Relaxed crystal structures

Sm2CoMnO6 (P21/c), relaxed in r2SCAN+U:
{"group": "P2_1/c", "cell": {"a": 5.343, "b": 5.582, "c": 9.304, "beta": 124.99}, "sites": [["Sm", "4e", 0.2339, 0.0622, 0.7495], ["Co", "2a", 0, 0, 0], ["Mn", "2d", 0.5, 0, 0.5], ["O", "4e", 0.1655, 0.1932, 0.4539], ["O", "4e", 0.2601, 0.7146, 0.4497], ["O", "4e", 0.3516, 0.0264, 0.2591]]}

CaLa2CoO6 (P21/c), relaxed in r2SCAN+U:
{"group": "P2_1/c", "cell": {"a": 5.622, "b": 5.716, "c": 9.845, "beta": 125.56}, "sites": [["La", "4e", 0.2382, 0.0444, 0.7504], ["Ca", "2a", 0, 0, 0], ["Co", "2d", 0.5, 0, 0.5], ["O", "4e", 0.1856, 0.1882, 0.4535], ["O", "4e", 0.2637, 0.7304, 0.4479], ["O", "4e", 0.3642, 0.0287, 0.2733]]}

Ba2CoReO6 (Fm-3m), relaxed in r2SCAN+U:
{"group": "Fm-3m", "cell": {"a": 8.095}, "sites": [["Ba", "8c", 0.25, 0.25, 0.25], ["Co", "4a", 0, 0, 0], ["Re", "4b", 0.5, 0.5, 0.5], ["O", "24e", 0.2625, 0, 0]]}

Sm2NiCoO6 (P21/c), relaxed in r2SCAN+U:
{"group": "P2_1/c", "cell": {"a": 5.308, "b": 5.494, "c": 9.24, "beta": 125.1}, "sites": [["Sm", "4e", 0.2636, 0.0578, 0.7496], ["Ni", "2a", 0, 0, 0], ["Co", "2d", 0.5, 0, 0.5], ["O", "4e", 0.1731, 0.02, 0.258], ["O", "4e", 0.2572, 0.6983, 0.0442], ["O", "4e", 0.3494, 0.2134, 0.0456]]}
